Relaxed structures: TaW2Mo5

One point defect at a time was put into TaW2Mo5: W-on-Ta antisite; W vacancy; Mo-on-W antisite. The perfect cell has 32 atoms. Its lattice was held, and the atoms relaxed.

TaW2Mo5 (I4/mmm), relaxed in r2SCAN+SOC:
{"group": "I4/mmm", "cell": {"a": 6.345, "c": 6.342}, "sites": [["Mo", "2b", 0, 0, 0.5], ["Mo", "8f", 0.25, 0.25, 0.25], ["Ta", "2a", 0, 0, 0], ["W", "4c", 0, 0.5, 0]]}

A neutral W-on-Ta antisite in TaW2Mo5 (I4/mmm), 32-atom cell, relaxed in r2SCAN:
{"group": "I4/mmm", "cell": {"a": 8.971, "c": 12.679}, "sites": [["Mo", "4c", 0, 0.5, 0], ["Mo", "4e", 0, 0, 0.2496], ["Mo", "16n", 0, 0.2482, 0.1242], ["Mo", "16n", 0, 0.2506, 0.3748], ["Ta", "2b", 0, 0, 0.5], ["Ta", "4d", 0, 0.5, 0.25], ["W", "2a", 0, 0, 0], ["W", "8f", 0.25, 0.25, 0.25], ["W", "8h", 0.2497, 0.2497, 0]]}

A neutral W-on-Ta antisite in TaW2Mo5 (I4/mmm), 32-atom cell, relaxed in PBEsol:
{"group": "I4/mmm", "cell": {"a": 8.915, "c": 12.604}, "sites": [["Mo", "4c", 0, 0.5, 0], ["Mo", "4e", 0, 0, 0.2496], ["Mo", "16n", 0, 0.2484, 0.1243], ["Mo", "16n", 0, 0.2506, 0.3748], ["Ta", "2b", 0, 0, 0.5], ["Ta", "4d", 0, 0.5, 0.25], ["W", "2a", 0, 0, 0], ["W", "8f", 0.25, 0.25, 0.25], ["W", "8h", 0.2497, 0.2497, 0]]}

A neutral W-on-Ta antisite in TaW2Mo5 (I4/mmm), 32-atom cell, relaxed in r2SCAN+SOC:
{"group": "I4/mmm", "cell": {"a": 8.973, "c": 12.683}, "sites": [["Mo", "4c", 0, 0.5, 0], ["Mo", "4e", 0, 0, 0.2497], ["Mo", "16n", 0, 0.2482, 0.1242], ["Mo", "16n", 0, 0.2505, 0.3748], ["Ta", "2b", 0, 0, 0.5], ["Ta", "4d", 0, 0.5, 0.25], ["W", "2a", 0, 0, 0], ["W", "8f", 0.25, 0.25, 0.25], ["W", "8h", 0.2498, 0.2498, 0]]}

A neutral W vacancy in TaW2Mo5 (I4/mmm), 32-atom cell, relaxed in r2SCAN:
{"group": "Fmmm", "cell": {"a": 12.679, "b": 12.686, "c": 12.686}, "sites": [["Mo", "8e", 0.25, 0.25, 0], ["Mo", "8i", 0, 0, 0.2478], ["Mo", "32p", 0.1246, 0.1239, 0.1246], ["Mo", "32p", 0.1247, 0.1252, 0.3753], ["Ta", "8d", 0.25, 0, 0.25], ["Ta", "8h", 0, 0.2485, 0], ["W", "4b", 0, 0, 0.5], ["W", "8c", 0, 0.25, 0.25], ["W", "8f", 0.25, 0.25, 0.25], ["W", "8g", 0.2482, 0, 0]]}

A neutral W vacancy in TaW2Mo5 (I4/mmm), 32-atom cell, relaxed in PBEsol:
{"group": "Fmmm", "cell": {"a": 12.604, "b": 12.607, "c": 12.607}, "sites": [["Mo", "8e", 0.25, 0.25, 0], ["Mo", "8i", 0, 0, 0.2479], ["Mo", "32p", 0.1245, 0.1238, 0.1245], ["Mo", "32p", 0.1247, 0.1251, 0.3754], ["Ta", "8d", 0.25, 0, 0.25], ["Ta", "8h", 0, 0.2483, 0], ["W", "4b", 0, 0, 0.5], ["W", "8c", 0, 0.25, 0.25], ["W", "8f", 0.25, 0.25, 0.25], ["W", "8g", 0.2482, 0, 0]]}

A neutral W vacancy in TaW2Mo5 (I4/mmm), 32-atom cell, relaxed in r2SCAN+SOC:
{"group": "Fmmm", "cell": {"a": 12.683, "b": 12.689, "c": 12.689}, "sites": [["Mo", "8e", 0.25, 0.25, 0], ["Mo", "8i", 0, 0, 0.2479], ["Mo", "32p", 0.1245, 0.1239, 0.1246], ["Mo", "32p", 0.1247, 0.1252, 0.3753], ["Ta", "8d", 0.25, 0, 0.25], ["Ta", "8h", 0, 0.2488, 0], ["W", "4b", 0, 0, 0.5], ["W", "8c", 0, 0.25, 0.25], ["W", "8f", 0.25, 0.25, 0.25], ["W", "8g", 0.2484, 0, 0]]}

A neutral Mo-on-W antisite in TaW2Mo5 (I4/mmm), 32-atom cell, relaxed in r2SCAN:
{"group": "Fmmm", "cell": {"a": 12.679, "b": 12.686, "c": 12.686}, "sites": [["Mo", "4a", 0, 0, 0], ["Mo", "8e", 0.25, 0.25, 0], ["Mo", "8i", 0, 0, 0.2501], ["Mo", "32p", 0.1249, 0.1249, 0.1249], ["Mo", "32p", 0.125, 0.125, 0.375], ["Ta", "8d", 0.25, 0, 0.25], ["Ta", "8h", 0, 0.2498, 0.5], ["W", "4b", 0, 0, 0.5], ["W", "8c", 0, 0.25, 0.25], ["W", "8f", 0.25, 0.25, 0.25], ["W", "8g", 0.2498, 0, 0.5]]}

A neutral Mo-on-W antisite in TaW2Mo5 (I4/mmm), 32-atom cell, relaxed in PBEsol:
{"group": "Fmmm", "cell": {"a": 12.604, "b": 12.607, "c": 12.607}, "sites": [["Mo", "4a", 0, 0, 0], ["Mo", "8e", 0.25, 0.25, 0], ["Mo", "8i", 0, 0, 0.25], ["Mo", "32p", 0.1249, 0.1249, 0.1249], ["Mo", "32p", 0.125, 0.125, 0.375], ["Ta", "8d", 0.25, 0, 0.25], ["Ta", "8h", 0, 0.2499, 0.5], ["W", "4b", 0, 0, 0.5], ["W", "8c", 0, 0.25, 0.25], ["W", "8f", 0.25, 0.25, 0.25], ["W", "8g", 0.2499, 0, 0.5]]}

A neutral Mo-on-W antisite in TaW2Mo5 (I4/mmm), 32-atom cell, relaxed in r2SCAN+SOC:
{"group": "Fmmm", "cell": {"a": 12.683, "b": 12.689, "c": 12.689}, "sites": [["Mo", "4a", 0, 0, 0], ["Mo", "8e", 0.25, 0.25, 0], ["Mo", "8i", 0, 0, 0.2501], ["Mo", "32p", 0.1249, 0.1249, 0.1249], ["Mo", "32p", 0.125, 0.125, 0.375], ["Ta", "8d", 0.25, 0, 0.25], ["Ta", "8h", 0, 0.2498, 0.5], ["W", "4b", 0, 0, 0.5], ["W", "8c", 0, 0.25, 0.25], ["W", "8f", 0.25, 0.25, 0.25], ["W", "8g", 0.2498, 0, 0.5]]}
